Relaxed crystal structures

Ti6NH (P-31c), relaxed in r2SCAN:
{"group": "P-31c", "cell": {"a": 5.131, "c": 9.487}, "sites": [["Ti", "12i", 0.0038, 0.328, 0.6203], ["N", "2a", 0, 0, 0.25], ["H", "2c", "1/3", "2/3", 0.25]]}

TiHS (P-6m2), relaxed in r2SCAN:
{"group": "P-6m2", "cell": {"a": 3.322, "c": 3.355}, "sites": [["Ti", "1a", 0, 0, 0], ["S", "1d", "1/3", "2/3", 0.5], ["H", "1e", "2/3", "1/3", 0]]}

Ti4Mn4H (I4/mmm), relaxed in r2SCAN:
{"group": "I4/mmm", "cell": {"a": 6.053, "c": 6.356}, "sites": [["Ti", "8h", 0.25, 0.25, 0], ["Mn", "4e", 0, 0, 0.2722], ["Mn", "4d", 0, 0.5, 0.25], ["H", "2a", 0, 0, 0]]}

Ti3Mn4AlH (Pmmm), relaxed in r2SCAN:
{"group": "Pmmm", "cell": {"a": 4.247, "b": 4.243, "c": 6.685}, "sites": [["Ti", "1a", 0, 0, 0], ["Ti", "1f", 0.5, 0.5, 0], ["Ti", "1h", 0.5, 0.5, 0.5], ["Al", "1c", 0, 0, 0.5], ["Mn", "2s", 0.5, 0, 0.2673], ["Mn", "2r", 0, 0.5, 0.256], ["H", "1b", 0.5, 0, 0]]}

Ti3Mn4AlH (Pmmm), relaxed in PBEsol:
{"group": "Pmmm", "cell": {"a": 4.181, "b": 4.174, "c": 5.985}, "sites": [["Ti", "1a", 0, 0, 0], ["Ti", "1f", 0.5, 0.5, 0], ["Ti", "1h", 0.5, 0.5, 0.5], ["Al", "1c", 0, 0, 0.5], ["Mn", "2s", 0.5, 0, 0.2671], ["Mn", "2r", 0, 0.5, 0.2421], ["H", "1b", 0.5, 0, 0]]}

Ti3Mn4GaH (P4/mmm), relaxed in r2SCAN:
{"group": "P4/mmm", "cell": {"a": 4.073, "c": 14.381}, "sites": [["Ti", "1a", 0, 0, 0], ["Ti", "1c", 0.5, 0.5, 0], ["Ti", "2h", 0.5, 0.5, 0.2539], ["Ti", "1b", 0, 0, 0.5], ["Ti", "1d", 0.5, 0.5, 0.5], ["Ga", "2g", 0, 0, 0.2528], ["Mn", "4i", 0, 0.5, 0.1344], ["Mn", "4i", 0, 0.5, 0.3717], ["H", "2f", 0, 0.5, 0]]}

Ti2Mn2H (P4/mmm), relaxed in r2SCAN:
{"group": "P4/mmm", "cell": {"a": 2.861, "c": 7.726}, "sites": [["Ti", "1a", 0, 0, 0], ["Ti", "1b", 0, 0, 0.5], ["Mn", "2h", 0.5, 0.5, 0.2522], ["H", "1c", 0.5, 0.5, 0]]}

Ti4Mn4AlH2 (Cmcm), relaxed in r2SCAN:
{"group": "Cmcm", "cell": {"a": 4.285, "b": 30.152, "c": 4.285}, "sites": [["Ti", "4c", 0, 0.0389, 0.25], ["Ti", "4c", 0, 0.4604, 0.25], ["Ti", "4c", 0, 0.3529, 0.25], ["Ti", "4c", 0, 0.2499, 0.25], ["Al", "4c", 0, 0.1475, 0.25], ["Mn", "4c", 0, 0.905, 0.25], ["Mn", "4c", 0, 0.5947, 0.25], ["Mn", "4c", 0, 0.8008, 0.25], ["Mn", "4c", 0, 0.6992, 0.25], ["H", "8e", 0.2498, 0, 0]]}

Ti3Mn4AlH (I-4m2), relaxed in r2SCAN:
{"group": "I-4m2", "cell": {"a": 4.023, "c": 14.969}, "sites": [["Al", "2a", 0, 0, 0], ["Ti", "2b", 0, 0, 0.5], ["Ti", "4e", 0, 0, 0.2513], ["Mn", "4f", 0, 0.5, 0.1216], ["Mn", "4f", 0, 0.5, 0.6216], ["H", "2c", 0, 0.5, 0.25]]}

Ti7Mn8ZnH2 (Cmmm), relaxed in r2SCAN:
{"group": "Cmmm", "cell": {"a": 8.516, "b": 8.522, "c": 6.606}, "sites": [["Zn", "2a", 0, 0, 0], ["Ti", "2b", 0.5, 0, 0], ["Ti", "4e", 0.25, 0.25, 0], ["Ti", "2d", 0, 0, 0.5], ["Ti", "2c", 0.5, 0, 0.5], ["Ti", "4f", 0.25, 0.25, 0.5], ["Mn", "8o", 0.2507, 0, 0.2324], ["Mn", "8n", 0, 0.2503, 0.2469], ["H", "4h", 0.253, 0, 0.5]]}

ScTi6Mn8AlH2 (P4/mmm), relaxed in r2SCAN:
{"group": "P4/mmm", "cell": {"a": 4.41, "c": 12.67}, "sites": [["Sc", "1a", 0, 0, 0], ["Ti", "1c", 0.5, 0.5, 0], ["Ti", "2g", 0, 0, 0.2596], ["Ti", "2h", 0.5, 0.5, 0.2641], ["Al", "1b", 0, 0, 0.5], ["Ti", "1d", 0.5, 0.5, 0.5], ["Mn", "4i", 0, 0.5, 0.1462], ["Mn", "4i", 0, 0.5, 0.38], ["H", "2f", 0, 0.5, 0]]}

Ti7Mn8AlH2 (P4/mmm), relaxed in r2SCAN:
{"group": "P4/mmm", "cell": {"a": 4.265, "c": 12.804}, "sites": [["Ti", "1a", 0, 0, 0], ["Ti", "1c", 0.5, 0.5, 0], ["Ti", "2g", 0, 0, 0.2533], ["Ti", "2h", 0.5, 0.5, 0.254], ["Al", "1b", 0, 0, 0.5], ["Ti", "1d", 0.5, 0.5, 0.5], ["Mn", "4i", 0, 0.5, 0.1364], ["Mn", "4i", 0, 0.5, 0.3771], ["H", "2f", 0, 0.5, 0]]}
